Crystal record: TiSeCl2 (R3m)

TiSeCl2 was modelled from TiSeH2 (R3m; itself a constructed crystal) by replacing H by Cl.

We optimised the atoms and lattice with plane-wave r2SCAN in our DFT code, keeping the symmetry. For comparison we relaxed it with the hybrid HSE06 (our DFT code) and PBEsol (GPAW).

Computing times, on virtual CPUs of a shared AMD EPYC server
Method | k-points | One run
r2SCAN (our DFT code) | 8×8×8 | 51 s on 1 CPU
r2SCAN (VASP) | 8×8×8 | not given
PBEsol (GPAW) | 8×8×8 | not given
SCAN (GPAW) | 8×8×8 | not given
TM (VASP) | 8×8×8 | not given
HSE06 (our DFT code) | 8×8×8 | 42 s on 6 CPUs
RPA@r2SCAN (VASP) | n/a | not given
One run is the wall time to compute the 4-atom cell from scratch, at fixed geometry with those k-points, plus any analysis of its bands, orbitals and charges, which differs between methods. The RPA's time for a cell covers about twenty starts of its program, on the primitive cell and several k-meshes, which count as one run.

An atom moved by 1.0 Å as the cell relaxed, so its bonds may not be those that it was built with. A machine-learned potential finds that this structure, once disturbed, distorts and gains at least 395 meV per atom.

Property | r2SCAN | HSE06 | PBEsol
Band gap (eV) | 1.54 | 2.53 | 1.32
Formation energy (eV/atom) | −1.105 | −1.003 | −0.947
Volume per atom (Å³) | 26.50 | 28.97 | 24.51
Harmonic-mean hole mass (m_e) | 2.96 | 5.51 | n/a
Highest TO phonon at Γ (cm⁻¹) | 407 | 439 | 391

In r2SCAN the gap is nearly direct; the valence edge is mainly Se p and Cl p; the conduction edge is mainly Ti d. PBEsol+DMFT in the program w2dynamics has no result, as its self-consistent loop didn't settle.

At 0 K, r2SCAN finds no imaginary vibration at the zone centre, though PBEsol+D3(BJ) in our DFT code finds almost no stiffness against one strain. The RPA's numerical error is about 5 meV per atom in a crystal with a clear gap and 15 in one without, or at times three times that, so it doesn't resolve smaller differences. In RPA@r2SCAN (VASP), at the r2SCAN geometry, this crystal's formation energy from the elements is −1.044 eV/atom.

{"space_group": "R3m (No. 160, hexagonal axes)", "abc_angstrom": [4.327, 4.327, 19.61], "angles": [90, 90, 120], "sites": [["Cl", "3a", 0, 0, 0.6556], ["Cl", "3a", 0, 0, 0.3984], ["Ti", "3a", 0, 0, 0.0564], ["Se", "3a", 0, 0, 0.1692]]}

Ti has 6 Cl at 2.50 to 2.83 and 1 Se at 2.21 Å.